Relaxed structures from a DFT study of these cases:
- dichlorobis(cyclopentadienyl)hafnium adsorbed on bare Cu(111)
- the reaction HfCp2Cl2 → Hf(C5H5)2Cl* + Cl* (HfCp2Cl2 = dichlorobis(cyclopentadienyl)hafnium) on bare Cu(111)
- the reaction HfCp2Cl2 → Hf(C5H5)Cl2* + C5H5* (HfCp2Cl2 = dichlorobis(cyclopentadienyl)hafnium) on bare Cu(111)
- the reaction HfCp2Cl2 → C10H9Cl2Hf* + H* (by C-H scission; HfCp2Cl2 = dichlorobis(cyclopentadienyl)hafnium) on bare Cu(111)

They can include metastable forms and reference structures, such as a clean host or a free molecule. Learned potentials proposed many of the starting structures, and made any amorphous part.

A slab (C10Cl2Cu64H10Hf), relaxed in r2SCAN+rVV10 with the first 32 atoms held:
87
Lattice="10.07 0 0 -5.035 8.7209 0 0 0 27.5" pbc="T T F"
Cu 0 1.454 6
Cu 2.518 1.454 6
Cu 5.035 1.454 6
Cu 7.552 1.454 6
Cu -1.259 3.634 6
Cu 1.259 3.634 6
Cu 3.776 3.634 6
Cu 6.294 3.634 6
Cu -2.518 5.814 6
Cu 0 5.814 6
Cu 2.518 5.814 6
Cu 5.035 5.814 6
Cu -3.776 7.994 6
Cu -1.259 7.994 6
Cu 1.259 7.994 6
Cu 3.776 7.994 6
Cu 1.259 0.727 8.056
Cu 3.776 0.727 8.056
Cu 6.294 0.727 8.056
Cu 8.811 0.727 8.056
Cu 0 2.907 8.056
Cu 2.518 2.907 8.056
Cu 5.035 2.907 8.056
Cu 7.552 2.907 8.056
Cu -1.259 5.087 8.056
Cu 1.259 5.087 8.056
Cu 3.776 5.087 8.056
Cu 6.294 5.087 8.056
Cu -2.518 7.267 8.056
Cu 0 7.267 8.056
Cu 2.518 7.267 8.056
Cu 5.035 7.267 8.056
Cu 2.51 0.007 10.098
Cu 5.035 0 10.127
Cu 7.532 0.002 10.12
Cu 10.065 0.007 10.092
Cu 1.251 2.184 10.095
Cu 3.766 2.185 10.097
Cu 6.285 2.185 10.102
Cu 8.804 2.184 10.097
Cu -0.008 4.363 10.092
Cu 2.509 4.363 10.093
Cu 5.027 4.364 10.098
Cu 7.544 4.365 10.101
Cu -1.27 6.547 10.096
Cu 3.77 6.543 10.092
Cu 6.285 6.546 10.099
Cu 1.252 6.559 10.121
Cu -0.008 1.46 12.135
Cu 2.504 1.462 12.139
Cu 5.014 1.481 12.126
Cu 7.552 1.476 12.129
Cu -1.268 3.639 12.14
Cu 1.249 3.636 12.126
Cu 3.765 3.642 12.141
Cu 6.283 3.646 12.143
Cu -2.532 5.818 12.14
Cu -0.02 5.808 12.112
Cu 2.518 5.807 12.123
Cu 5.028 5.815 12.137
Cu -3.786 8 12.139
Cu -1.288 7.995 12.131
Cu 3.783 7.995 12.106
Cu 1.252 7.994 12.235
H 4.124 7.925 14.515
H 1.893 4.48 14.705
H -0.401 5.871 14.732
Cl 1.131 8.381 14.711
H 4.38 5.428 15.434
C 1.356 4.801 15.588
C 0.136 5.521 15.603
C 4.109 7.63 15.556
C 4.233 6.312 16.039
H 8.796 0.842 16.605
Hf 1.916 6.999 16.593
C 3.928 8.498 16.658
C 1.721 4.543 16.933
C -0.231 5.742 16.943
H 2.587 3.986 17.253
H -1.084 6.306 17.284
C 4.143 6.365 17.459
C 0.754 5.14 17.771
C 3.973 7.716 17.834
H 4.225 5.528 18.134
Cl 0.947 8.379 18.294
H 3.844 8.081 18.84
H 0.763 5.152 18.85

A slab (C10Cl2Cu64H10Hf), relaxed in r2SCAN+rVV10 with the first 32 atoms held:
87
Lattice="10.07 0 0 -5.035 8.7209 0 0 0 27.5" pbc="T T F"
Cu 0 1.454 6
Cu 2.518 1.454 6
Cu 5.035 1.454 6
Cu 7.552 1.454 6
Cu -1.259 3.634 6
Cu 1.259 3.634 6
Cu 3.776 3.634 6
Cu 6.294 3.634 6
Cu -2.518 5.814 6
Cu 0 5.814 6
Cu 2.518 5.814 6
Cu 5.035 5.814 6
Cu -3.776 7.994 6
Cu -1.259 7.994 6
Cu 1.259 7.994 6
Cu 3.776 7.994 6
Cu 1.259 0.727 8.056
Cu 3.776 0.727 8.056
Cu 6.294 0.727 8.056
Cu 8.811 0.727 8.056
Cu 0 2.907 8.056
Cu 2.518 2.907 8.056
Cu 5.035 2.907 8.056
Cu 7.552 2.907 8.056
Cu -1.259 5.087 8.056
Cu 1.259 5.087 8.056
Cu 3.776 5.087 8.056
Cu 6.294 5.087 8.056
Cu -2.518 7.267 8.056
Cu 0 7.267 8.056
Cu 2.518 7.267 8.056
Cu 5.035 7.267 8.056
Cu 7.547 0.004 10.1
Cu 10.06 0.014 10.096
Cu -1.261 2.195 10.125
Cu 1.242 2.187 10.104
Cu 3.768 2.183 10.087
Cu 6.293 2.181 10.094
Cu -2.512 4.35 10.111
Cu -0.018 4.374 10.14
Cu 2.51 4.361 10.084
Cu 5.027 4.367 10.08
Cu -1.257 6.546 10.117
Cu 1.236 6.536 10.117
Cu 3.77 6.546 10.077
Cu 6.293 6.541 10.092
Cu -2.518 8.717 10.097
Cu -0.009 8.717 10.107
Cu 7.516 1.447 12.128
Cu 2.516 1.459 12.121
Cu 5.018 1.472 12.125
Cu 3.775 3.636 12.119
Cu 6.259 3.638 12.101
Cu 1.273 3.651 12.123
Cu -2.549 5.799 12.12
Cu 2.539 5.81 12.1
Cu 5.02 5.814 12.12
Cu -3.786 7.989 12.122
Cu -1.292 8.019 12.145
Cu 1.272 8.003 12.126
Cu 3.775 7.978 12.118
Cu 0.017 1.43 12.15
Cu -1.261 3.668 12.24
Cu -0.013 5.783 12.248
Cl -1.169 2.303 14.313
Cl -0.098 7.051 14.345
H 2.045 3.064 14.384
H -3.313 6.292 14.402
H 6.438 3.672 14.813
H 2.369 5.677 14.828
C 1.686 3.612 15.247
Hf -0.632 4.676 15.23
C -2.954 5.734 15.259
C 6.934 4.359 15.485
C 1.871 4.983 15.491
C 0.964 3.063 16.338
H 0.667 2.032 16.443
C -2.235 6.271 16.358
H -1.941 7.301 16.476
C 7.563 4.025 16.71
C 1.244 5.302 16.72
H 7.609 3.041 17.15
H 1.2 6.281 17.173
C 0.714 4.099 17.256
C -1.981 5.223 17.262
H 0.216 3.984 18.204
H -1.484 5.327 18.211

A slab (C10Cl2Cu64H10Hf), relaxed in r2SCAN+rVV10 with the first 32 atoms held:
87
Lattice="10.07 0 0 -5.035 8.7209 0 0 0 27.5" pbc="T T F"
Cu 0 1.454 6
Cu 2.518 1.454 6
Cu 5.035 1.454 6
Cu 7.552 1.454 6
Cu -1.259 3.634 6
Cu 1.259 3.634 6
Cu 3.776 3.634 6
Cu 6.294 3.634 6
Cu -2.518 5.814 6
Cu 0 5.814 6
Cu 2.518 5.814 6
Cu 5.035 5.814 6
Cu -3.776 7.994 6
Cu -1.259 7.994 6
Cu 1.259 7.994 6
Cu 3.776 7.994 6
Cu 1.259 0.727 8.056
Cu 3.776 0.727 8.056
Cu 6.294 0.727 8.056
Cu 8.811 0.727 8.056
Cu 0 2.907 8.056
Cu 2.518 2.907 8.056
Cu 5.035 2.907 8.056
Cu 7.552 2.907 8.056
Cu -1.259 5.087 8.056
Cu 1.259 5.087 8.056
Cu 3.776 5.087 8.056
Cu 6.294 5.087 8.056
Cu -2.518 7.267 8.056
Cu 0 7.267 8.056
Cu 2.518 7.267 8.056
Cu 5.035 7.267 8.056
Cu 2.514 -0.001 10.112
Cu 5.019 0.009 10.131
Cu 7.547 0.005 10.091
Cu 10.06 0.007 10.097
Cu 1.248 2.187 10.095
Cu 3.774 2.183 10.113
Cu 6.281 2.181 10.109
Cu 8.806 2.185 10.094
Cu -0.007 4.363 10.095
Cu 2.506 4.365 10.097
Cu 5.025 4.365 10.099
Cu 7.55 4.362 10.089
Cu -1.265 6.549 10.108
Cu 1.251 6.544 10.092
Cu 3.766 6.547 10.099
Cu 6.284 6.547 10.099
Cu -0.01 1.461 12.147
Cu 2.489 1.467 12.119
Cu 7.563 1.455 12.122
Cu -1.263 3.636 12.135
Cu 1.247 3.639 12.146
Cu 3.754 3.66 12.126
Cu 6.295 3.656 12.116
Cu -2.539 5.802 12.114
Cu 0.006 5.804 12.122
Cu 2.508 5.821 12.144
Cu 5.017 5.825 12.139
Cu -3.806 8.001 12.13
Cu 1.269 7.991 12.116
Cu 3.767 8.001 12.145
Cu 5.033 1.469 12.183
Cu -1.274 7.988 12.179
Cl 5.081 2.022 14.708
Cl -1.534 7.454 14.715
H 7.492 0.302 15.024
H 1.301 6.628 15.053
H 1.775 1.57 15.588
C 1.376 7.299 15.898
C 1.987 8.563 15.882
Hf 4.557 0.253 16.273
C 2.298 1.328 16.504
H 3.496 3.159 16.885
H -3.401 7.967 16.912
C 2.229 0.098 17.2
C 6.861 0.428 17.166
C 3.213 2.163 17.186
C 0.829 7.087 17.192
H 7.216 1.404 17.464
H 0.287 6.209 17.513
C 1.14 8.219 17.983
C 3.127 0.156 18.287
C 3.74 1.442 18.279
H 4.467 1.806 18.988
H -1.727 8.089 19.001
H 0.882 8.357 19.022

A slab (C10Cl2Cu64H10Hf), relaxed in r2SCAN+rVV10 with the first 32 atoms held:
87
Lattice="10.07 0 0 -5.035 8.7209 0 0 0 27.5" pbc="T T F"
Cu 0 1.454 6
Cu 2.518 1.454 6
Cu 5.035 1.454 6
Cu 7.552 1.454 6
Cu -1.259 3.634 6
Cu 1.259 3.634 6
Cu 3.776 3.634 6
Cu 6.294 3.634 6
Cu -2.518 5.814 6
Cu 0 5.814 6
Cu 2.518 5.814 6
Cu 5.035 5.814 6
Cu -3.776 7.994 6
Cu -1.259 7.994 6
Cu 1.259 7.994 6
Cu 3.776 7.994 6
Cu 1.259 0.727 8.056
Cu 3.776 0.727 8.056
Cu 6.294 0.727 8.056
Cu 8.811 0.727 8.056
Cu 0 2.907 8.056
Cu 2.518 2.907 8.056
Cu 5.035 2.907 8.056
Cu 7.552 2.907 8.056
Cu -1.259 5.087 8.056
Cu 1.259 5.087 8.056
Cu 3.776 5.087 8.056
Cu 6.294 5.087 8.056
Cu -2.518 7.267 8.056
Cu 0 7.267 8.056
Cu 2.518 7.267 8.056
Cu 5.035 7.267 8.056
Cu 2.511 0.007 10.08
Cu 7.536 0.014 10.14
Cu 10.063 0.001 10.083
Cu 1.254 2.186 10.078
Cu 3.776 2.181 10.091
Cu 6.297 2.187 10.117
Cu 8.79 2.177 10.117
Cu -0.005 4.364 10.101
Cu 2.509 4.374 10.096
Cu 5.036 4.357 10.097
Cu 7.546 4.357 10.109
Cu -1.259 6.542 10.094
Cu 3.76 6.548 10.104
Cu 6.287 6.544 10.087
Cu 1.258 6.556 10.125
Cu 0.006 8.711 10.111
Cu 5.005 1.44 12.119
Cu 0.023 1.45 12.099
Cu 2.504 1.454 12.121
Cu -1.243 3.644 12.13
Cu 1.259 3.619 12.12
Cu 3.768 3.63 12.122
Cu 6.262 3.66 12.146
Cu -2.534 5.834 12.125
Cu -0.035 5.808 12.128
Cu 2.535 5.792 12.149
Cu 5.034 5.822 12.12
Cu -3.776 7.998 12.119
Cu -1.292 8 12.101
Cu 3.792 8.012 12.12
Cu 7.54 1.423 12.246
Cu 1.258 8.028 12.243
Cl 7.478 2.718 14.339
Cl 1.351 6.697 14.319
H 4.267 1.977 14.41
H 4.572 7.443 14.38
H -0.124 1.334 14.822
H -1.107 8.081 14.819
Hf 6.938 0.344 15.231
C 4.218 7.994 15.244
C 4.623 1.416 15.266
C 4.431 0.042 15.491
C 9.446 0.644 15.486
C 3.497 7.449 16.337
C 5.349 1.946 16.364
H 3.196 6.419 16.444
H 5.652 2.974 16.482
C 8.823 0.967 16.716
C 0.024 8.424 16.714
H 8.785 1.946 17.169
H 0.063 7.439 17.154
C 5.596 0.896 17.266
C 3.254 8.487 17.254
H 6.096 0.994 18.215
H 2.758 8.376 18.204

A slab (C10Cl2Cu64H10Hf), relaxed in r2SCAN+rVV10 with the first 32 atoms held:
87
Lattice="10.07 0 0 -5.035 8.7209 0 0 0 27.5" pbc="T T F"
Cu 0 1.454 6
Cu 2.518 1.454 6
Cu 5.035 1.454 6
Cu 7.552 1.454 6
Cu -1.259 3.634 6
Cu 1.259 3.634 6
Cu 3.776 3.634 6
Cu 6.294 3.634 6
Cu -2.518 5.814 6
Cu 0 5.814 6
Cu 2.518 5.814 6
Cu 5.035 5.814 6
Cu -3.776 7.994 6
Cu -1.259 7.994 6
Cu 1.259 7.994 6
Cu 3.776 7.994 6
Cu 1.259 0.727 8.056
Cu 3.776 0.727 8.056
Cu 6.294 0.727 8.056
Cu 8.811 0.727 8.056
Cu 0 2.907 8.056
Cu 2.518 2.907 8.056
Cu 5.035 2.907 8.056
Cu 7.552 2.907 8.056
Cu -1.259 5.087 8.056
Cu 1.259 5.087 8.056
Cu 3.776 5.087 8.056
Cu 6.294 5.087 8.056
Cu -2.518 7.267 8.056
Cu 0 7.267 8.056
Cu 2.518 7.267 8.056
Cu 5.035 7.267 8.056
Cu 0 0.005 10.105
Cu 2.503 0.002 10.115
Cu 5.024 0.006 10.095
Cu 7.54 0.009 10.092
Cu 1.252 2.186 10.097
Cu 3.769 2.182 10.093
Cu 6.283 2.183 10.097
Cu 8.801 2.186 10.098
Cu -0.009 4.364 10.1
Cu 2.51 4.373 10.116
Cu 5.028 4.358 10.09
Cu 7.545 4.362 10.096
Cu -1.265 6.547 10.095
Cu 1.257 6.543 10.117
Cu 3.764 6.543 10.107
Cu -3.781 6.552 10.103
Cu -0.015 1.477 12.13
Cu 2.511 1.466 12.133
Cu 5.024 1.46 12.145
Cu 7.539 1.467 12.14
Cu -1.271 3.638 12.148
Cu 1.245 3.635 12.137
Cu 3.775 3.625 12.131
Cu 6.287 3.634 12.139
Cu -2.516 5.808 12.127
Cu -0.02 5.816 12.13
Cu 5.037 5.797 12.1
Cu -1.263 7.999 12.135
Cu 1.237 8.019 12.128
Cu 3.754 8.021 12.097
Cu 2.515 5.818 12.188
Cu -3.79 7.993 12.179
Cl 2.545 6.277 14.74
Cl -4.187 7.952 14.779
H 6.448 4.937 14.852
H 4.062 3.836 15.275
H 7.624 0.688 15.632
C 5.912 4.935 15.792
C 4.653 4.355 16.016
Hf 4.333 6.848 16.274
C 8.036 0.25 16.531
H -0.035 1.198 16.663
C 6.331 5.559 16.998
C 9.309 0.515 17.074
H -2.817 6.104 17.135
H 1.401 7.563 17.172
C 2.377 7.99 17.342
C 4.269 4.63 17.354
H 3.347 4.324 17.825
C 5.328 5.347 17.968
C 4.464 8.394 18.193
C 3.274 7.631 18.367
H -4.727 8.357 18.818
H 5.356 5.685 18.992
H 3.093 6.905 19.144

A slab (C10Cl2Cu64H10Hf), relaxed in r2SCAN+rVV10 with the first 32 atoms held:
87
Lattice="10.07 0 0 -5.035 8.7209 0 0 0 27.5" pbc="T T F"
Cu 0 1.454 6
Cu 2.518 1.454 6
Cu 5.035 1.454 6
Cu 7.552 1.454 6
Cu -1.259 3.634 6
Cu 1.259 3.634 6
Cu 3.776 3.634 6
Cu 6.294 3.634 6
Cu -2.518 5.814 6
Cu 0 5.814 6
Cu 2.518 5.814 6
Cu 5.035 5.814 6
Cu -3.776 7.994 6
Cu -1.259 7.994 6
Cu 1.259 7.994 6
Cu 3.776 7.994 6
Cu 1.259 0.727 8.056
Cu 3.776 0.727 8.056
Cu 6.294 0.727 8.056
Cu 8.811 0.727 8.056
Cu 0 2.907 8.056
Cu 2.518 2.907 8.056
Cu 5.035 2.907 8.056
Cu 7.552 2.907 8.056
Cu -1.259 5.087 8.056
Cu 1.259 5.087 8.056
Cu 3.776 5.087 8.056
Cu 6.294 5.087 8.056
Cu -2.518 7.267 8.056
Cu 0 7.267 8.056
Cu 2.518 7.267 8.056
Cu 5.035 7.267 8.056
Cu 0.01 0.017 10.134
Cu -1.241 2.179 10.092
Cu 1.243 2.182 10.092
Cu 3.75 2.176 10.089
Cu 6.296 2.185 10.074
Cu -2.514 4.357 10.095
Cu -0.009 4.379 10.124
Cu 2.496 4.354 10.092
Cu 5.034 4.367 10.081
Cu -1.261 6.546 10.114
Cu 1.242 6.544 10.108
Cu 3.774 6.549 10.092
Cu -3.786 6.564 10.123
Cu -0.01 8.714 10.095
Cu 2.502 8.714 10.104
Cu -2.526 8.709 10.151
Cu 2.478 1.469 12.143
Cu 5.036 1.491 12.063
Cu 7.559 1.475 12.077
Cu 1.238 3.626 12.144
Cu 3.772 3.649 12.093
Cu 6.285 3.635 12.119
Cu -2.541 5.783 12.1
Cu 2.531 5.798 12.101
Cu 5.012 5.799 12.127
Cu 3.774 8 12.112
Cu -1.265 3.622 12.156
Cu -0.008 5.776 12.193
Cu -1.285 8.019 12.158
Cu 1.284 8.016 12.154
Cu -0.005 1.478 12.271
Cu -3.808 8.001 12.27
H 3.459 1.992 14.058
Cl -0.003 7.314 14.064
H 7.362 1.414 14.184
H 1.702 3.931 14.695
Cl -3.77 7.392 14.677
H 3.075 7.595 14.663
C 2.806 2.001 14.925
Hf 0.446 0.972 15.007
C 7.962 1.065 15.016
C 1.903 3.04 15.275
C 3.282 8.451 15.29
H 3.394 0.137 15.961
C 2.813 1.046 15.956
C 8.441 1.883 16.065
H 8.318 2.954 16.133
C 1.351 2.718 16.528
C 3.951 8.432 16.54
C 1.898 1.469 16.943
C 9.034 1.031 17.029
H 4.355 7.557 17.024
H 0.643 3.318 17.076
H 1.69 0.956 17.869
H -0.61 1.342 17.968

A slab (C10Cl2Cu64H10Hf), relaxed in r2SCAN+rVV10 with the first 32 atoms held:
87
Lattice="10.07 0 0 -5.035 8.7209 0 0 0 27.5" pbc="T T F"
Cu 0 1.454 6
Cu 2.518 1.454 6
Cu 5.035 1.454 6
Cu 7.552 1.454 6
Cu -1.259 3.634 6
Cu 1.259 3.634 6
Cu 3.776 3.634 6
Cu 6.294 3.634 6
Cu -2.518 5.814 6
Cu 0 5.814 6
Cu 2.518 5.814 6
Cu 5.035 5.814 6
Cu -3.776 7.994 6
Cu -1.259 7.994 6
Cu 1.259 7.994 6
Cu 3.776 7.994 6
Cu 1.259 0.727 8.056
Cu 3.776 0.727 8.056
Cu 6.294 0.727 8.056
Cu 8.811 0.727 8.056
Cu 0 2.907 8.056
Cu 2.518 2.907 8.056
Cu 5.035 2.907 8.056
Cu 7.552 2.907 8.056
Cu -1.259 5.087 8.056
Cu 1.259 5.087 8.056
Cu 3.776 5.087 8.056
Cu 6.294 5.087 8.056
Cu -2.518 7.267 8.056
Cu 0 7.267 8.056
Cu 2.518 7.267 8.056
Cu 5.035 7.267 8.056
Cu 2.51 4.363 10.047
Cu 2.506 0.01 10.102
Cu 5.034 0.015 10.108
Cu 7.564 0.01 10.134
Cu 10.042 0.015 10.148
Cu 1.243 2.178 10.116
Cu 3.778 2.178 10.071
Cu 8.81 2.166 10.132
Cu 0 4.359 10.094
Cu 5.035 4.361 10.071
Cu 7.539 4.356 10.105
Cu -1.265 6.545 10.083
Cu 1.259 6.543 10.094
Cu 6.28 6.547 10.104
Cu 3.769 6.554 10.109
Cu 6.294 2.179 10.154
Cu 2.542 1.484 12.127
Cu 3.747 3.648 12.069
Cu -1.258 3.676 12.097
Cu 1.279 3.662 12.126
Cu -2.521 5.831 12.125
Cu -0.012 5.821 12.124
Cu 2.5 5.777 12.12
Cu 5.019 5.781 12.122
Cu -3.768 7.994 12.122
Cu -1.273 7.989 12.124
Cu 1.226 7.971 12.103
Cu 0.046 1.502 12.228
Cu 5.004 1.468 12.197
Cu 7.534 1.474 12.208
Cu 6.264 3.656 12.186
Cu 3.753 7.922 12.214
C 8.07 1.286 14.321
C 4.354 8.108 14.345
C 3.013 8.581 14.334
C 0.183 0.531 14.359
C -0.628 1.694 14.356
H 1.249 0.491 14.543
H 2.116 7.997 14.499
H 7.24 1.915 14.609
H -0.304 2.699 14.581
Hf 4.117 3.396 14.564
H 1.05 4.238 14.599
H 4.682 7.1 14.557
Cl 4.584 1.079 14.955
Cl 6.285 4.345 14.953
H 2.76 6.178 15.182
C 1.853 4.155 15.317
C 2.761 5.197 15.626
H 1.698 2.077 16.104
C 2.189 3.037 16.112
C 3.636 4.733 16.634
C 3.296 3.394 16.923
H 4.448 5.29 17.073
H 3.804 2.744 17.619

A slab (C10Cl2Cu64H10Hf), relaxed in r2SCAN+rVV10 with the first 32 atoms held:
87
Lattice="10.07 0 0 -5.035 8.7209 0 0 0 27.5" pbc="T T F"
Cu 0 1.454 6
Cu 2.518 1.454 6
Cu 5.035 1.454 6
Cu 7.552 1.454 6
Cu -1.259 3.634 6
Cu 1.259 3.634 6
Cu 3.776 3.634 6
Cu 6.294 3.634 6
Cu -2.518 5.814 6
Cu 0 5.814 6
Cu 2.518 5.814 6
Cu 5.035 5.814 6
Cu -3.776 7.994 6
Cu -1.259 7.994 6
Cu 1.259 7.994 6
Cu 3.776 7.994 6
Cu 1.259 0.727 8.056
Cu 3.776 0.727 8.056
Cu 6.294 0.727 8.056
Cu 8.811 0.727 8.056
Cu 0 2.907 8.056
Cu 2.518 2.907 8.056
Cu 5.035 2.907 8.056
Cu 7.552 2.907 8.056
Cu -1.259 5.087 8.056
Cu 1.259 5.087 8.056
Cu 3.776 5.087 8.056
Cu 6.294 5.087 8.056
Cu -2.518 7.267 8.056
Cu 0 7.267 8.056
Cu 2.518 7.267 8.056
Cu 5.035 7.267 8.056
Cu -1.258 2.185 10.073
Cu 1.253 2.182 10.081
Cu 3.775 2.167 10.103
Cu 6.271 2.178 10.102
Cu -2.528 4.378 10.102
Cu -0.002 4.379 10.109
Cu 2.508 4.358 10.074
Cu 5.028 4.377 10.1
Cu -1.271 6.536 10.121
Cu 6.288 6.547 10.061
Cu 1.241 6.558 10.126
Cu 3.78 6.556 10.113
Cu -2.534 8.715 10.099
Cu 0.027 8.718 10.146
Cu 2.514 8.719 10.093
Cu 5.012 8.709 10.139
Cu -0.002 1.472 12.119
Cu 2.48 1.455 12.114
Cu 7.561 1.509 12.064
Cu -1.271 3.642 12.108
Cu 1.252 3.625 12.122
Cu 3.764 3.638 12.107
Cu 6.28 3.631 12.119
Cu 2.525 5.759 12.067
Cu -1.268 8.012 12.09
Cu 5.016 1.47 12.195
Cu -2.561 5.818 12.167
Cu -0.02 5.814 12.189
Cu 5.037 5.813 12.169
Cu -3.793 7.992 12.182
Cu 3.744 8.012 12.222
Cu 1.31 8.003 12.254
H 6.261 6.55 13.143
C 2.409 8.011 13.97
H 2.563 5.831 14.494
H 7.593 1.455 14.556
Cl 4.633 1.164 14.679
Cl -0.377 6.067 14.697
C 7.711 0.415 14.836
C 2.679 6.864 14.802
Hf 0.707 7.988 15.759
C 3.062 7.27 16.093
C 3.06 8.692 16.115
H 3.328 6.617 16.911
H 8.353 0.596 16.958
H -2.022 6.93 17.002
H 3.358 0.85 17.173
C -1.152 7.432 17.395
C 4.066 0.099 17.483
C 0.041 6.802 17.845
H 0.219 5.738 17.88
C 5.375 0.346 17.969
H 5.819 1.317 18.132
C 0.947 7.814 18.229
H 1.934 7.661 18.633
